Relaxed point defects in Ge2TeSe7Li8 (Pmn21)

Each is one defect in a periodic cell, named by the atoms that it adds and removes. Nearby atoms may have rearranged, and its site needn't be the most stable one. Unless it was free, the lattice is the bulk crystal's, which may come from another functional.

Li in place of one Te atom (Ge8Li33Se28Te3, charge +3), loosely relaxed in r2SCAN+rVV10:
72
Lattice="-8.2902 0 8.1345 -8.2902 0 -8.1345 0 -12.311 0" pbc="T T T"
Li -6.554 -4.643 -6.324
Se -8.311 -6.444 -6.163
Se -10.381 -9.479 -4.329
Se -6.221 -9.453 -4.255
Se -10.407 -3.361 -4.126
Se -6.143 -3.348 -4.066
Li -10.47 -7.629 -2.574
Li -8.284 -3.388 -2.636
Li -6.031 -7.623 -2.499
Li -14.107 -1.533 -2.371
Se -12.458 -6.012 -2.257
Li -10.646 -1.55 -2.3
Se -4.054 -5.989 -2.246
Li -5.89 -1.556 -2.228
Se -8.264 -0.471 -2.234
Se -8.253 -6.159 -2.071
Li -9.877 -10.663 -2.037
Li -6.659 -10.661 -1.968
Li -14.626 -4.668 -1.893
Te -12.395 -11.844 -1.812
Te -4.138 -11.84 -1.818
Li -10.405 -4.823 -1.606
Li -6.115 -4.79 -1.574
Se -10.274 -8.784 -0.293
Se -1.971 -8.848 -0.266
Se -14.574 -8.84 -0.206
Se -6.276 -8.782 -0.226
Ge -8.279 -7.536 -0.1
Se -10.3 -2.823 -0.085
Se -2.034 -2.756 -0.074
Ge -8.293 -1.545 -0.079
Se -6.28 -2.81 -0.013
Se -14.571 -2.746 -0.001
Li -10.378 -10.603 1.475
Li -6.287 -10.603 1.543
Li -2.22 -10.529 1.52
Li -14.477 -10.505 1.602
Li -1.778 -4.655 1.74
Li -10.072 -4.584 1.758
Li -6.547 -4.581 1.817
Se -12.478 -5.738 1.853
Se -4.145 -5.744 1.85
Se -12.532 -12.01 2.02
Se -4.139 -12.032 2.028
Li -10.66 -7.601 2.026
Li -2.366 -7.614 2.045
Se -8.312 -6.417 1.988
Te -8.339 -0.071 1.989
Li -14.25 -7.6 2.107
Li -5.963 -7.601 2.097
Li -10.701 -1.512 2.14
Li -5.982 -1.502 2.226
Li -13.974 -1.65 2.335
Li -2.733 -1.714 2.265
Se -10.449 -9.451 3.804
Se -6.159 -9.465 3.868
Ge -12.469 -10.661 4.011
Ge -4.132 -10.676 4.015
Ge -12.419 -4.657 3.95
Ge -4.137 -4.668 3.953
Se -10.475 -3.306 3.966
Se -6.082 -3.319 4.036
Li -6.078 -7.658 5.636
Li -10.442 -7.644 5.586
Li -10.716 -1.514 5.686
Se -8.264 -0.408 5.831
Se -8.255 -6.281 6.036
Li -9.971 -10.617 6.059
Li -6.563 -10.625 6.14
Li -10.165 -4.652 6.162
Ge -8.293 -1.874 7.564
Ge -8.276 -7.575 8.023

Li in place of one Te atom (Ge8Li33Se28Te3, charge +2, atomic moments summing to 0.6 μB), loosely relaxed in r2SCAN+rVV10:
72
Lattice="-8.2902 0 8.1345 -8.2902 0 -8.1345 0 -12.311 0" pbc="T T T"
Li -6.551 -4.613 -6.392
Se -8.309 -6.446 -6.186
Se -10.365 -9.487 -4.334
Se -6.231 -9.465 -4.265
Se -10.421 -3.354 -4.14
Se -6.131 -3.344 -4.085
Li -8.285 -3.359 -2.683
Li -10.477 -7.629 -2.581
Li -6.027 -7.624 -2.512
Li -10.679 -1.567 -2.307
Se -12.461 -6.004 -2.25
Se -4.055 -5.983 -2.237
Li -5.865 -1.568 -2.244
Se -8.269 -0.485 -2.228
Se -8.255 -6.157 -2.078
Li -9.896 -10.69 -2.047
Li -6.645 -10.689 -1.983
Te -12.416 -11.864 -1.84
Te -4.12 -11.857 -1.848
Li -14.673 -4.614 -1.845
Li -10.408 -4.801 -1.628
Li -6.115 -4.773 -1.596
Se -1.976 -8.87 -0.27
Se -10.269 -8.8 -0.3
Se -14.576 -8.866 -0.212
Se -6.285 -8.799 -0.239
Ge -8.281 -7.539 -0.112
Se -10.3 -2.822 -0.08
Se -2.016 -2.768 -0.075
Ge -8.295 -1.549 -0.071
Se -14.587 -2.767 -0.016
Se -6.284 -2.81 -0.017
Li -10.375 -10.617 1.485
Li -6.287 -10.615 1.55
Li -2.148 -10.585 1.51
Li -14.539 -10.564 1.589
Li -1.773 -4.622 1.679
Li -10.085 -4.583 1.768
Li -6.531 -4.58 1.819
Se -12.473 -5.76 1.869
Se -4.145 -5.761 1.865
Se -12.537 -12.012 2.002
Se -4.129 -12.03 2.009
Li -10.664 -7.605 2.017
Li -2.356 -7.625 2.03
Se -8.309 -6.419 1.974
Te -8.336 -0.091 2.008
Li -14.259 -7.615 2.089
Li -5.953 -7.603 2.08
Li -2.725 -1.759 2.137
Li -13.956 -1.718 2.196
Li -10.714 -1.515 2.166
Li -5.96 -1.505 2.244
Se -10.467 -9.433 3.792
Se -6.135 -9.442 3.849
Ge -12.473 -10.673 3.993
Ge -4.123 -10.683 3.996
Ge -12.412 -4.657 3.958
Ge -4.147 -4.659 3.956
Se -10.475 -3.308 3.974
Se -6.09 -3.32 4.034
Li -6.073 -7.657 5.643
Li -10.451 -7.643 5.593
Li -10.566 -1.535 5.796
Li -5.975 -1.547 5.859
Se -8.268 -0.33 5.917
Li -9.915 -10.648 6.032
Se -8.258 -6.306 6.019
Li -6.622 -10.655 6.103
Li -10.124 -4.596 6.227
Ge -8.279 -7.594 8.007
Ge -8.3 -1.484 8.011

Li in place of one Ge atom (Ge7Li33Se28Te4, charge -3), relaxed in r2SCAN+rVV10:
72
Lattice="-8.2902 0 8.1345 -8.2902 0 -8.1345 0 -12.311 0" pbc="T T T"
Ge -8.291 -1.517 -8.101
Se -8.29 -6.421 -6.207
Te -8.292 -0.42 -5.728
Se -10.434 -9.385 -4.161
Se -6.148 -9.382 -4.161
Se -10.456 -3.425 -4.151
Se -6.123 -3.423 -4.154
Li -10.58 -7.647 -2.325
Li -6.002 -7.646 -2.324
Se -8.291 -0.215 -2.271
Li -10.343 -1.605 -2.185
Li -6.236 -1.604 -2.186
Se -8.292 -6.371 -2.076
Se -12.462 -5.952 -2.122
Se -4.122 -5.95 -2.12
Li -9.91 -10.76 -1.956
Li -6.672 -10.759 -1.958
Te -12.434 -12.016 -1.946
Te -4.149 -12.012 -1.946
Li -10.214 -4.562 -1.751
Li -6.375 -4.559 -1.755
Se -14.612 -9.002 -0.102
Se -1.969 -9.002 -0.103
Se -10.278 -8.934 -0.103
Se -6.303 -8.935 -0.104
Ge -8.29 -7.647 -0.076
Se -10.568 -2.857 -0.082
Se -6.013 -2.856 -0.084
Se -14.565 -2.81 -0.07
Se -2.018 -2.81 -0.068
Li -8.291 -1.696 -0.053
Li -6.401 -4.553 1.58
Li -10.164 -4.549 1.584
Li -10.073 -10.763 1.746
Li -6.51 -10.763 1.746
Li -14.712 -4.61 1.705
Li -1.865 -4.61 1.707
Li -14.736 -10.759 1.805
Li -1.848 -10.761 1.803
Se -8.288 -6.383 1.927
Se -12.431 -11.907 1.957
Se -4.152 -11.909 1.957
Se -12.458 -5.946 1.968
Se -4.12 -5.948 1.969
Li -10.586 -1.576 2.011
Li -5.996 -1.574 2.008
Li -14.278 -7.677 2.144
Li -2.299 -7.678 2.145
Li -10.576 -7.638 2.139
Li -6.002 -7.641 2.138
Li -14.024 -1.62 2.182
Li -2.559 -1.622 2.185
Te -8.291 -0.263 2.454
Ge -12.432 -10.668 3.993
Ge -4.15 -10.671 3.994
Se -10.444 -9.364 3.973
Se -6.137 -9.366 3.973
Ge -12.43 -4.702 3.994
Ge -4.15 -4.699 3.994
Se -10.441 -3.436 3.954
Se -6.141 -3.438 3.952
Li -10.596 -7.676 5.817
Li -5.989 -7.677 5.816
Li -10.512 -1.629 5.756
Li -6.07 -1.631 5.753
Se -8.291 -0.375 6.038
Li -9.957 -10.761 6.113
Li -6.624 -10.763 6.115
Se -8.292 -6.412 6.067
Li -10.17 -4.609 6.264
Li -6.413 -4.609 6.261
Ge -8.29 -7.692 8.061

Li in place of one Ge atom (Ge7Li33Se28Te4, charge -2, atomic moments summing to 0.6 μB), loosely relaxed in r2SCAN+rVV10:
72
Lattice="-8.2902 0 8.1345 -8.2902 0 -8.1345 0 -12.311 0" pbc="T T T"
Se -8.29 -6.423 -6.205
Te -8.29 -0.366 -5.845
Se -10.462 -9.375 -4.171
Se -6.119 -9.374 -4.172
Se -10.452 -3.417 -4.135
Se -6.129 -3.417 -4.137
Li -10.573 -7.643 -2.321
Li -6.01 -7.642 -2.323
Se -8.291 -0.235 -2.349
Li -10.392 -1.586 -2.225
Li -6.189 -1.586 -2.227
Se -8.291 -6.366 -2.067
Se -12.449 -5.943 -2.102
Se -4.133 -5.944 -2.104
Li -9.9 -10.756 -1.997
Li -6.683 -10.755 -1.999
Te -12.437 -12.003 -1.918
Te -4.147 -11.998 -1.92
Li -10.2 -4.542 -1.732
Li -6.383 -4.542 -1.734
Li -8.29 -1.769 -0.247
Se -14.599 -8.969 -0.107
Se -1.981 -8.969 -0.106
Se -10.277 -8.948 -0.114
Se -6.304 -8.948 -0.115
Ge -8.291 -7.66 -0.08
Se -14.566 -2.829 -0.079
Se -2.015 -2.828 -0.078
Se -10.55 -2.787 -0.033
Se -6.03 -2.788 -0.035
Li -10.153 -4.551 1.615
Li -6.425 -4.552 1.613
Li -10.11 -10.765 1.716
Li -6.471 -10.766 1.715
Li -14.723 -4.622 1.724
Li -1.856 -4.621 1.726
Li -14.703 -10.719 1.78
Li -1.878 -10.72 1.781
Se -8.29 -6.401 1.928
Se -12.431 -11.929 1.971
Se -4.15 -11.93 1.972
Se -12.442 -5.927 1.978
Se -4.137 -5.927 1.978
Li -14.268 -7.659 2.134
Li -10.576 -7.655 2.136
Li -6.003 -7.656 2.134
Li -2.311 -7.659 2.135
Li -10.72 -1.614 2.112
Li -5.862 -1.615 2.11
Li -14.052 -1.619 2.186
Li -2.529 -1.62 2.188
Te -8.29 -0.378 2.378
Ge -12.423 -10.676 4.004
Ge -4.157 -10.678 4.006
Se -10.396 -9.422 3.962
Se -6.184 -9.423 3.961
Ge -12.436 -4.693 4.012
Ge -4.144 -4.693 4.013
Se -10.434 -3.442 3.985
Se -6.147 -3.442 3.984
Li -10.594 -7.68 5.792
Li -5.987 -7.68 5.791
Li -10.526 -1.624 5.778
Li -6.058 -1.625 5.777
Se -8.291 -6.419 6.052
Se -8.292 -0.323 6.071
Li -9.978 -10.731 6.171
Li -6.604 -10.731 6.17
Li -10.16 -4.638 6.27
Li -6.423 -4.638 6.268
Ge -8.29 -7.681 8.056
Ge -8.29 -1.562 8.132

Ge in place of one Se atom (Ge9Li32Se27Te4, charge -2), loosely relaxed in r2SCAN+rVV10:
72
Lattice="-8.2902 0 8.1345 -8.2902 0 -8.1345 0 -12.311 0" pbc="T T T"
Li -10.02 -10.884 -6.189
Li -6.563 -10.883 -6.185
Se -8.292 -6.468 -6.164
Te -8.291 -0.481 -4.96
Se -10.524 -9.373 -4.145
Se -6.058 -9.374 -4.14
Se -10.514 -3.413 -4.139
Se -6.065 -3.412 -4.134
Ge -8.284 -12.278 -2.273
Li -10.602 -7.62 -2.349
Li -5.974 -7.62 -2.344
Li -10.545 -1.529 -2.299
Li -6.027 -1.53 -2.29
Se -8.288 -6.391 -2.094
Se -12.491 -5.947 -2.131
Se -4.085 -5.946 -2.131
Te -12.543 -11.994 -1.877
Te -4.029 -11.995 -1.875
Li -10.154 -10.632 -1.898
Li -6.417 -10.632 -1.891
Li -10.208 -4.655 -1.895
Li -6.368 -4.655 -1.891
Li -14.745 -4.598 -1.797
Ge -8.291 -1.608 -0.492
Se -14.64 -9.099 -0.061
Se -1.937 -9.1 -0.067
Se -10.331 -8.832 -0.098
Se -6.248 -8.831 -0.092
Ge -8.29 -7.628 -0.069
Se -10.323 -2.932 -0.125
Se -6.261 -2.933 -0.12
Se -1.981 -2.763 -0.053
Se -14.598 -2.763 -0.049
Li -10.252 -10.703 1.629
Li -6.333 -10.702 1.635
Li -14.769 -4.575 1.699
Li -10.111 -4.636 1.68
Li -6.474 -4.636 1.685
Li -1.815 -4.576 1.694
Te -8.292 -0.248 1.793
Se -12.432 -5.893 1.94
Se -4.153 -5.894 1.94
Se -12.477 -11.99 2.01
Se -4.107 -11.99 2.01
Se -8.292 -6.416 1.969
Li -14.235 -7.693 2.115
Li -2.349 -7.694 2.108
Li -10.682 -1.618 2.081
Li -5.902 -1.617 2.086
Li -10.601 -7.634 2.183
Li -5.984 -7.634 2.189
Li -14.216 -1.606 2.204
Li -2.367 -1.606 2.199
Se -10.374 -9.445 3.93
Se -6.207 -9.447 3.936
Ge -12.387 -10.709 4.024
Ge -4.193 -10.71 4.024
Ge -12.383 -4.688 3.989
Ge -4.197 -4.69 3.988
Se -10.383 -3.434 3.961
Se -6.196 -3.434 3.965
Se -8.287 -0.404 5.669
Li -10.567 -7.746 5.835
Li -6.008 -7.747 5.84
Li -10.442 -1.654 5.806
Li -6.131 -1.655 5.81
Li -9.846 -10.803 6.095
Li -6.727 -10.804 6.103
Se -8.287 -6.459 6.109
Li -10.12 -4.598 6.333
Ge -8.289 -7.745 8.106
Ge -8.289 -1.211 8.133

Ge in place of one Se atom (Ge9Li32Se27Te4, charge -1, atomic moments summing to 0.5 μB), loosely relaxed in r2SCAN+rVV10:
72
Lattice="-8.2902 0 8.1345 -8.2902 0 -8.1345 0 -12.311 0" pbc="T T T"
Ge -8.29 -1.236 -8.105
Li -10.003 -10.859 -6.209
Li -6.579 -10.858 -6.205
Se -8.292 -6.48 -6.194
Te -8.292 -0.501 -4.904
Se -10.487 -9.349 -4.155
Se -10.481 -3.484 -4.175
Se -6.099 -3.482 -4.17
Se -6.094 -9.35 -4.15
Li -10.614 -1.708 -2.387
Li -5.957 -1.709 -2.381
Ge -8.286 -12.271 -2.277
Li -10.609 -7.591 -2.347
Li -5.968 -7.592 -2.343
Se -8.288 -6.381 -2.081
Se -12.499 -5.932 -2.126
Se -4.077 -5.932 -2.126
Te -12.41 -12.018 -1.911
Te -4.162 -12.017 -1.908
Li -10.108 -10.47 -1.897
Li -6.466 -10.471 -1.891
Li -10.204 -4.677 -1.897
Li -6.373 -4.677 -1.893
Ge -8.29 -1.61 -0.385
Se -14.629 -9.107 -0.058
Se -1.949 -9.108 -0.063
Se -10.33 -8.795 -0.068
Se -6.249 -8.795 -0.064
Se -10.317 -2.893 -0.144
Se -6.264 -2.893 -0.14
Se -14.598 -2.765 -0.051
Se -1.981 -2.765 -0.055
Ge -8.29 -7.589 -0.041
Li -10.273 -10.691 1.638
Li -6.311 -10.69 1.643
Li -1.817 -4.616 1.65
Li -14.767 -4.615 1.654
Li -10.114 -4.621 1.686
Li -6.47 -4.621 1.69
Se -12.41 -5.899 1.922
Se -4.175 -5.899 1.922
Te -8.292 -0.243 1.871
Se -12.513 -11.988 1.991
Se -4.07 -11.988 1.99
Se -8.292 -6.383 1.995
Li -14.231 -7.683 2.095
Li -2.353 -7.684 2.089
Li -10.719 -1.595 2.104
Li -5.865 -1.594 2.109
Li -10.585 -7.627 2.229
Li -5.999 -7.627 2.234
Li -14.197 -1.644 2.204
Li -2.386 -1.644 2.201
Ge -12.437 -10.708 4.005
Ge -4.142 -10.708 4.004
Se -10.408 -9.479 3.952
Se -6.172 -9.48 3.957
Ge -12.381 -4.709 3.974
Ge -4.199 -4.709 3.974
Se -10.408 -3.406 3.956
Se -6.172 -3.407 3.96
Li -10.58 -7.752 5.842
Li -5.996 -7.753 5.846
Li -10.463 -1.643 5.821
Li -6.112 -1.643 5.825
Se -8.287 -0.374 5.755
Li -9.899 -10.804 6.131
Li -6.674 -10.805 6.137
Se -8.288 -6.485 6.081
Li -10.098 -4.601 6.315
Li -6.478 -4.601 6.319
Ge -8.289 -7.764 8.082

Ge in place of one Te atom (Ge9Li32Se28Te3, charge -2), loosely relaxed in r2SCAN+rVV10:
72
Lattice="-8.2902 0 8.1345 -8.2902 0 -8.1345 0 -12.311 0" pbc="T T T"
Ge -8.29 -1.568 -7.611
Se -8.291 -6.402 -6.18
Ge -8.292 -12.241 -5.783
Se -10.518 -9.391 -4.204
Se -6.062 -9.389 -4.203
Se -10.459 -3.431 -4.18
Se -6.123 -3.43 -4.178
Se -8.291 -0.43 -3.256
Li -10.377 -1.652 -2.378
Li -6.204 -1.652 -2.377
Li -10.632 -7.718 -2.309
Li -5.945 -7.718 -2.306
Li -9.862 -10.919 -2.218
Li -6.719 -10.917 -2.219
Se -8.289 -6.479 -2.118
Se -12.432 -5.904 -2.096
Se -4.147 -5.903 -2.096
Te -12.414 -12.095 -1.987
Te -4.168 -12.094 -1.984
Li -14.718 -4.607 -1.82
Li -10.117 -4.609 -1.848
Li -6.463 -4.608 -1.847
Li -1.86 -4.606 -1.823
Se -10.23 -9.124 -0.16
Se -6.352 -9.125 -0.159
Se -14.553 -8.854 -0.1
Se -2.029 -8.853 -0.102
Ge -8.29 -7.766 -0.125
Se -10.273 -2.792 -0.09
Se -6.308 -2.791 -0.089
Ge -8.29 -1.248 -0.059
Se -14.564 -2.868 0.001
Se -2.016 -2.869 0
Li -14.596 -10.726 1.68
Li -1.988 -10.725 1.678
Li -1.904 -4.65 1.711
Li -14.679 -4.649 1.713
Li -10.091 -4.602 1.663
Li -6.49 -4.603 1.662
Li -10.027 -10.807 1.812
Li -6.555 -10.809 1.813
Se -12.348 -11.936 1.929
Se -4.235 -11.938 1.929
Se -8.291 -6.499 1.883
Se -12.387 -5.927 1.973
Se -4.195 -5.928 1.972
Li -10.588 -7.746 2.091
Li -5.996 -7.748 2.093
Li -10.715 -1.625 2.135
Li -5.869 -1.627 2.138
Li -14.265 -7.628 2.156
Li -2.317 -7.629 2.155
Li -14.202 -1.433 2.191
Li -2.38 -1.434 2.188
Te -8.292 -0.434 2.63
Ge -12.382 -10.714 3.975
Ge -4.198 -10.716 3.974
Se -10.381 -9.429 4.001
Se -6.199 -9.431 4.002
Ge -12.414 -4.679 4.001
Ge -4.168 -4.681 4
Se -10.422 -3.413 3.984
Se -6.16 -3.416 3.986
Li -10.589 -7.627 5.77
Li -5.99 -7.629 5.772
Li -10.298 -1.588 5.898
Li -6.285 -1.589 5.898
Se -8.289 -6.377 6.045
Li -10.034 -10.699 6.291
Li -6.548 -10.7 6.292
Se -8.291 -0.157 6.635
Ge -8.291 -7.628 8.064

Ge in place of one Te atom (Ge9Li32Se28Te3, charge -1, atomic moments summing to 0.5 μB), loosely relaxed in r2SCAN+rVV10:
72
Lattice="-8.2902 0 8.1345 -8.2902 0 -8.1345 0 -12.311 0" pbc="T T T"
Ge -8.291 -1.556 -7.68
Se -8.291 -6.401 -6.188
Ge -8.291 -12.173 -5.74
Se -10.475 -9.395 -4.215
Se -6.106 -9.394 -4.214
Se -10.429 -3.476 -4.147
Se -6.153 -3.475 -4.146
Se -8.29 -0.425 -3.355
Li -10.384 -1.679 -2.366
Li -6.197 -1.679 -2.365
Li -10.624 -7.711 -2.311
Li -5.955 -7.711 -2.309
Li -9.852 -10.888 -2.184
Li -6.729 -10.888 -2.183
Se -8.29 -6.481 -2.091
Se -12.441 -5.908 -2.087
Se -4.139 -5.908 -2.087
Te -12.384 -12.088 -1.961
Te -4.197 -12.087 -1.96
Li -14.712 -4.597 -1.819
Li -10.119 -4.636 -1.806
Li -6.461 -4.636 -1.805
Li -1.867 -4.596 -1.821
Se -10.241 -9.126 -0.17
Se -6.34 -9.126 -0.169
Se -14.55 -8.817 -0.138
Se -2.032 -8.817 -0.14
Ge -8.29 -7.784 -0.107
Se -10.272 -2.797 -0.077
Se -6.309 -2.797 -0.076
Ge -8.29 -1.264 -0.074
Se -14.569 -2.827 0.035
Se -2.012 -2.828 0.033
Li -14.558 -10.587 1.636
Li -2.025 -10.588 1.634
Li -14.694 -4.664 1.726
Li -1.889 -4.665 1.724
Li -10.076 -4.61 1.681
Li -6.506 -4.61 1.682
Li -10.085 -10.809 1.782
Li -6.497 -10.809 1.783
Se -8.291 -6.522 1.906
Se -12.444 -11.987 1.967
Se -4.138 -11.987 1.968
Se -12.389 -5.911 1.972
Se -4.193 -5.911 1.971
Li -10.601 -7.747 2.082
Li -5.982 -7.747 2.083
Li -14.263 -7.609 2.15
Li -2.319 -7.609 2.149
Li -10.707 -1.628 2.134
Li -5.876 -1.629 2.136
Li -14.08 -1.622 2.257
Li -2.502 -1.623 2.255
Te -8.291 -0.4 2.558
Ge -12.43 -10.722 3.999
Ge -4.152 -10.722 3.999
Se -10.423 -9.458 3.978
Se -6.159 -9.458 3.979
Ge -12.418 -4.691 4.013
Ge -4.164 -4.692 4.013
Se -10.443 -3.396 3.998
Se -6.139 -3.397 4
Li -10.58 -7.615 5.722
Li -6 -7.615 5.723
Li -10.343 -1.573 5.878
Li -6.238 -1.574 5.879
Se -8.29 -6.343 6.028
Li -10.047 -10.685 6.271
Li -6.533 -10.685 6.272
Se -8.29 -0.164 6.576
Ge -8.291 -7.595 8.04

Ge in place of one Li atom (Ge9Li31Se28Te4, charge +3), loosely relaxed in r2SCAN+rVV10:
72
Lattice="-8.2902 0 8.1345 -8.2902 0 -8.1345 0 -12.311 0" pbc="T T T"
Li -6.543 -4.743 -6.416
Se -8.308 -6.479 -6.17
Ge -6.037 -1.533 -5.874
Te -8.323 -0.345 -5.803
Se -6.322 -9.558 -4.159
Se -10.39 -9.466 -4.231
Se -6.049 -3.195 -4.185
Ge -12.386 -10.741 -4.081
Se -10.329 -3.478 -4.138
Ge -4.31 -10.746 -3.968
Li -10.558 -7.669 -2.427
Li -6.028 -7.682 -2.424
Li -10.506 -1.643 -2.373
Se -4.189 -5.82 -2.276
Se -8.275 -6.399 -2.101
Se -12.418 -5.938 -2.137
Li -6.006 -1.604 -2.107
Se -8.244 -0.382 -2.095
Li -9.895 -10.714 -1.985
Te -12.365 -11.988 -1.827
Li -6.661 -10.716 -1.797
Li -10.137 -4.682 -1.845
Te -4.132 -11.987 -1.747
Li -6.433 -4.855 -1.459
Se -10.271 -8.927 -0.196
Se -2.019 -8.859 -0.209
Se -14.557 -8.892 -0.123
Se -6.224 -8.865 -0.131
Ge -8.267 -7.664 -0.088
Se -2.058 -2.853 -0.08
Se -10.337 -2.842 -0.088
Ge -0.162 -1.511 -0.051
Se -6.307 -2.89 0.029
Ge -8.313 -1.614 -0.039
Se -14.572 -2.655 0.161
Li -6.232 -10.711 1.631
Li -14.76 -10.599 1.65
Li -9.886 -10.517 1.636
Li -2.147 -10.508 1.604
Li -10.019 -4.663 1.631
Li -1.82 -4.699 1.727
Se -12.473 -5.769 1.821
Se -4.181 -5.822 1.932
Li -6.549 -4.652 1.899
Se -4.045 -12.074 2.048
Li -10.701 -7.647 2.023
Se -8.331 -6.513 1.989
Se -12.602 -12.235 2.105
Li -2.373 -7.624 2.129
Li -10.618 -1.648 2.146
Te -8.262 -0.247 2.149
Li -14.256 -7.672 2.184
Li -5.963 -7.671 2.18
Li -2.648 -1.836 2.242
Li -5.853 -1.587 2.21
Se -10.627 -9.51 3.845
Se -6.131 -9.533 3.939
Ge -12.282 -4.625 3.854
Se -10.302 -3.399 3.932
Ge -4.087 -4.669 4.002
Se -6.063 -3.332 4.069
Li -5.958 -7.716 5.719
Li -10.607 -7.634 5.673
Li -10.552 -1.609 5.734
Li -5.997 -1.467 5.726
Se -8.283 -6.407 6.012
Li -9.965 -10.644 6.131
Li -6.381 -4.797 6.093
Se -8.293 -0.314 6.076
Li -6.543 -10.687 6.223
Li -10.117 -4.66 6.227
Ge -8.281 -7.645 8.033

One interstitial Li atom (Ge16Li65Se56Te8, charge +1), loosely relaxed in r2SCAN+rVV10:
145
Lattice="0 0 16.2689 -16.5804 0 0 -8.2902 -12.311 8.1345" pbc="T T T"
Li -14.123 -1.604 2.179
Li -10.743 -1.611 2.17
Li -5.84 -1.609 2.169
Li -2.459 -1.606 2.181
Te -16.581 -0.272 2.196
Te -8.291 -0.28 2.172
Ge -12.428 -4.665 3.986
Ge -4.146 -4.666 3.986
Se -18.718 -3.411 3.96
Se -14.435 -3.409 3.959
Se -10.412 -3.42 3.959
Se -6.161 -3.419 3.96
Li -18.892 -7.664 5.775
Li -14.272 -7.663 5.777
Li -10.617 -7.671 5.777
Li -5.967 -7.67 5.778
Li -14.373 -1.633 5.768
Li -10.494 -1.639 5.774
Li -6.09 -1.639 5.776
Li -2.211 -1.634 5.767
Se -16.581 -6.419 6.032
Se -12.434 -5.891 6.013
Se -4.145 -5.892 6.012
Se -8.291 -6.429 6.083
Se -16.582 -0.327 6.056
Se -8.292 -0.333 6.077
Li -18.419 -4.648 6.241
Li -14.739 -4.649 6.24
Li -10.14 -4.649 6.247
Li -6.438 -4.65 6.246
Se -10.309 -8.956 8.021
Se -6.276 -8.958 8.021
Se -18.594 -8.909 8.025
Se -14.574 -8.911 8.026
Se -14.571 -2.836 8.043
Se -2.016 -2.836 8.043
Ge -16.583 -7.657 8.052
Ge -8.293 -7.725 8.06
Se -10.306 -2.85 8.055
Se -6.281 -2.851 8.056
Ge -16.584 -1.576 8.093
Ge -8.293 -1.587 8.109
Li -22.941 -10.711 9.849
Li -18.487 -10.686 9.823
Li -14.67 -10.687 9.825
Li -10.216 -10.71 9.849
Li -18.373 -4.628 9.839
Li -14.781 -4.629 9.841
Li -10.143 -4.637 9.851
Li -6.432 -4.638 9.853
Se -20.722 -11.97 10.135
Se -12.436 -11.97 10.134
Se -8.29 -6.46 10.1
Se -16.58 -6.437 10.084
Se -12.465 -5.855 10.082
Se -4.11 -5.856 10.082
Li -10.74 -7.67 10.206
Li -5.837 -7.672 10.204
Li -18.874 -7.654 10.294
Li -14.287 -7.654 10.294
Li -14.118 -1.588 10.3
Li -10.747 -1.589 10.309
Li -5.836 -1.588 10.308
Li -2.464 -1.59 10.302
Te -16.581 -0.277 10.314
Te -8.291 -0.275 10.317
Se -18.683 -9.456 12.115
Se -14.472 -9.457 12.116
Se -22.676 -9.395 12.115
Se -10.48 -9.396 12.115
Li -8.289 -8.042 12.115
Ge -12.445 -4.637 12.12
Ge -4.128 -4.638 12.119
Se -18.704 -3.389 12.094
Se -14.448 -3.387 12.094
Se -10.42 -3.407 12.093
Se -6.151 -3.406 12.094
Ge -20.667 -10.742 12.164
Ge -12.488 -10.742 12.163
Li -18.879 -7.651 13.924
Li -14.283 -7.651 13.926
Li -14.365 -1.617 13.918
Li -10.503 -1.619 13.907
Li -6.081 -1.618 13.909
Li -2.219 -1.618 13.917
Li -10.756 -7.675 14.012
Li -5.821 -7.677 14.014
Se -8.291 -6.463 14.145
Se -16.581 -6.427 14.165
Se -12.466 -5.849 14.157
Se -4.111 -5.849 14.158
Se -16.582 -0.33 14.208
Se -8.291 -0.33 14.203
Te -20.72 -12.034 14.363
Te -12.439 -12.034 14.363
Li -23.176 -10.744 14.359
Li -18.249 -10.713 14.386
Li -14.908 -10.715 14.385
Li -9.982 -10.743 14.361
Li -18.384 -4.625 14.376
Li -14.773 -4.626 14.375
Li -10.15 -4.639 14.36
Li -6.427 -4.64 14.359
Se -10.304 -8.958 16.163
Se -6.28 -8.96 16.164
Se -18.592 -8.91 16.16
Se -14.574 -8.912 16.161
Ge -16.583 -7.658 16.194
Ge -8.292 -7.728 16.188
Se -10.304 -2.854 16.176
Se -6.282 -2.855 16.176
Se -14.569 -2.837 16.193
Se -2.018 -2.837 16.193
Ge -16.584 -1.581 16.239
Ge -8.292 -1.589 16.226
Li -22.936 -10.713 18.004
Li -18.501 -10.687 17.977
Li -14.655 -10.688 17.98
Li -10.22 -10.712 18.003
Li -18.407 -4.652 17.975
Li -14.749 -4.652 17.976
Li -10.129 -4.651 17.968
Li -6.447 -4.652 17.97
Se -16.58 -6.43 18.217
Se -8.29 -6.436 18.167
Se -12.433 -5.897 18.23
Se -4.144 -5.897 18.229
Se -20.717 -11.978 18.269
Se -12.439 -11.979 18.269
Li -18.885 -7.666 18.445
Li -14.277 -7.666 18.445
Li -10.609 -7.673 18.443
Li -5.972 -7.672 18.442
Se -22.727 -9.46 20.249
Se -18.699 -9.46 20.25
Ge -20.71 -10.72 20.295
Ge -12.441 -10.722 20.296
Se -14.452 -9.461 20.251
Se -10.426 -9.461 20.25
Te -20.718 -12.037 22.506
Te -12.441 -12.039 22.507
Li -23.176 -10.74 22.471
Li -18.262 -10.713 22.5
Li -14.895 -10.715 22.5
Li -9.982 -10.74 22.473
